Relaxed point defects in ZnAs (Pbca)

Each is one defect in a periodic cell, named by the atoms that it adds and removes. Nearby atoms may have rearranged, and its site needn't be the most stable one. Unless it was free, the lattice is the bulk crystal's, which may come from another functional.

One Zn vacancy (As32Zn31), relaxed in r2SCAN:
63
Lattice="-11.3523 0 0 5.6761 7.2403 7.5628 -5.6761 7.2403 -7.5628" pbc="T T T"
As -13.432 6.71 -6.822
As -7.734 6.709 -6.773
Zn -11.179 8.058 -6.556
Zn -14.109 8.034 -4.823
Zn -8.255 8.117 -4.85
As -4.863 6.641 -4.466
As -10.58 6.708 -4.534
As -12.177 7.783 -3.057
As -13.404 4.135 -3.016
As -7.743 4.162 -3.021
As -6.429 7.778 -3.05
As -13.424 11.392 -3.038
As -7.734 11.381 -3.034
Zn -11.162 2.781 -2.783
Zn -8.698 6.436 -2.811
Zn -11.171 10.038 -2.754
Zn -5.494 10.049 -2.794
Zn -5.467 2.785 -2.75
Zn -3.065 6.368 -2.719
Zn -8.341 2.775 -1.028
Zn -2.644 2.761 -1.008
Zn -11.561 6.416 -1.042
Zn -5.871 6.403 -1.011
Zn -8.376 10.056 -1.006
Zn -2.658 10.064 -1.002
As -9.303 7.771 -0.779
As -4.92 11.384 -0.762
As -10.594 11.466 -0.756
As -10.631 4.127 -0.729
As -4.892 4.162 -0.746
As -3.622 7.802 -0.742
As -6.463 3.079 0.749
As -7.746 6.688 0.739
As -0.778 10.348 0.746
As -0.808 2.98 0.763
As -2.059 6.723 0.754
As -6.476 10.311 0.755
Zn -8.735 4.429 0.998
Zn -2.942 4.421 0.987
Zn -5.49 8.066 1.033
Zn 0.19 8.068 1.003
Zn -8.725 11.696 1.011
Zn -3.069 11.732 1.027
Zn -0.221 4.44 2.7
Zn -5.869 4.443 2.759
Zn -8.274 8.07 2.765
Zn -2.635 8.072 2.778
Zn -5.879 11.698 2.756
Zn -0.194 11.671 2.786
As -3.626 3.081 3.017
As 2.04 3.069 3.017
As -4.894 6.691 3.037
As 0.808 6.695 2.995
As -3.619 10.319 3.02
As 2.068 10.312 3.019
As -0.746 7.768 4.512
As -6.438 7.758 4.57
Zn -2.97 6.398 4.785
Zn 2.679 6.413 4.79
Zn -0.181 6.409 6.536
As -3.573 7.749 6.72
As 2.058 7.744 6.814
Zn -5.777 6.686 6.862
